Relaxed structures: Zr5Si3 on CdSe(0001)

The contact is strained to fit the semiconductor's face, in one or more orientations, and the learned potential PET-MAD chose the terminations. DFT then relaxed each cell, with the semiconductor's middle held.

A periodic cell with two interfaces (Cd21Se26Si15Zr29), relaxed in r2SCAN:
91
Lattice="0 7.5277 0 -6.5192 -3.7639 0 3.1727 0.5133 44.8276" pbc="T T T"
Se -2.173 -1.255 1.332
Se -4.346 2.509 1.332
Se 0 2.509 1.332
Cd -4.346 0 2.212
Cd 0 0 2.212
Cd -2.173 3.764 2.212
Se -4.346 0 4.877
Se 0 0 4.877
Se -2.173 3.764 4.877
Cd -2.173 -1.255 5.757
Cd -4.346 2.509 5.757
Cd 0 2.509 5.757
Se -2.075 -1.229 8.421
Se -0.13 2.51 8.369
Se -4.322 2.631 8.451
Cd -4.341 0.041 8.858
Cd 0.028 0.067 9.469
Cd -2.172 3.855 9.475
Se -4.85 -0.664 11.34
Se 0.705 7.245 12.147
Se -1.879 4.448 12.188
Zr -0.564 2.086 12.33
Se -2.788 0.98 13.175
Zr 0.726 4.739 13.256
Zr -4.114 -2.193 13.484
Zr -0.691 0.178 14.72
Zr -2.184 3.174 14.825
Si 0.41 2.662 14.945
Si -4.794 2.793 14.977
Zr -3.768 0.34 15.648
Si -2.292 5.71 15.581
Zr 0.102 5.054 16.536
Zr -4.62 -2.676 16.622
Zr -0.711 1.955 17.582
Si -2.239 4.154 17.603
Zr -2.242 -0.707 18.093
Si -4.909 -0.35 18.232
Zr -3.673 2.045 18.487
Si 0.409 7.067 18.503
Zr -0.457 4.633 19.641
Zr -4.261 -2.563 19.668
Zr -0.948 0.24 20.796
Si 1.416 6.412 20.785
Zr -4.027 0.137 21.11
Si 0.166 2.605 21.363
Zr -2.515 2.788 21.625
Si -2.342 5.529 21.56
Zr -4.757 -2.818 22.731
Zr 0.118 5.05 22.764
Zr -2.351 -0.494 23.856
Si -2.34 4.292 23.893
Zr -0.726 2.108 24.187
Si 0.322 -0.385 24.564
Si 1.528 3.484 24.612
Zr -3.771 2.088 24.828
Zr -4.26 -2.556 25.816
Zr -0.543 4.94 25.911
Zr -1.081 0.295 26.792
Si 0.205 2.613 26.815
Si 1.373 6.552 27.19
Si -2.534 -1.836 27.633
Zr -4.214 0.338 27.663
Zr -2.428 2.971 27.68
Zr 1.415 1.151 28.951
Zr -0.232 5.756 29.223
Se -1.861 0.832 29.316
Se 1.149 3.648 30.136
Se -2.588 4.521 30.074
Zr -3.662 2.004 30.78
Se 0.639 -0.237 31.259
Cd -1.618 0.886 32.648
Cd -3.089 3.492 33.165
Cd 1.916 4.545 33.202
Se -1.097 0.485 35.375
Se 1.003 4.235 35.641
Se -3.298 4.318 35.649
Cd -3.24 -0.655 36.432
Cd -1.184 2.908 36.43
Cd 1.018 6.788 36.419
Se -3.347 -0.741 39.071
Se -1.173 3.023 39.071
Se 1 6.786 39.071
Cd -1.173 0.513 39.951
Cd -3.347 4.277 39.951
Cd 1 4.277 39.951
Se -1.173 0.513 42.616
Se -3.347 4.277 42.616
Se 1 4.277 42.616
Cd -3.347 -0.741 43.495
Cd -1.173 3.023 43.495
Cd 1 6.786 43.495
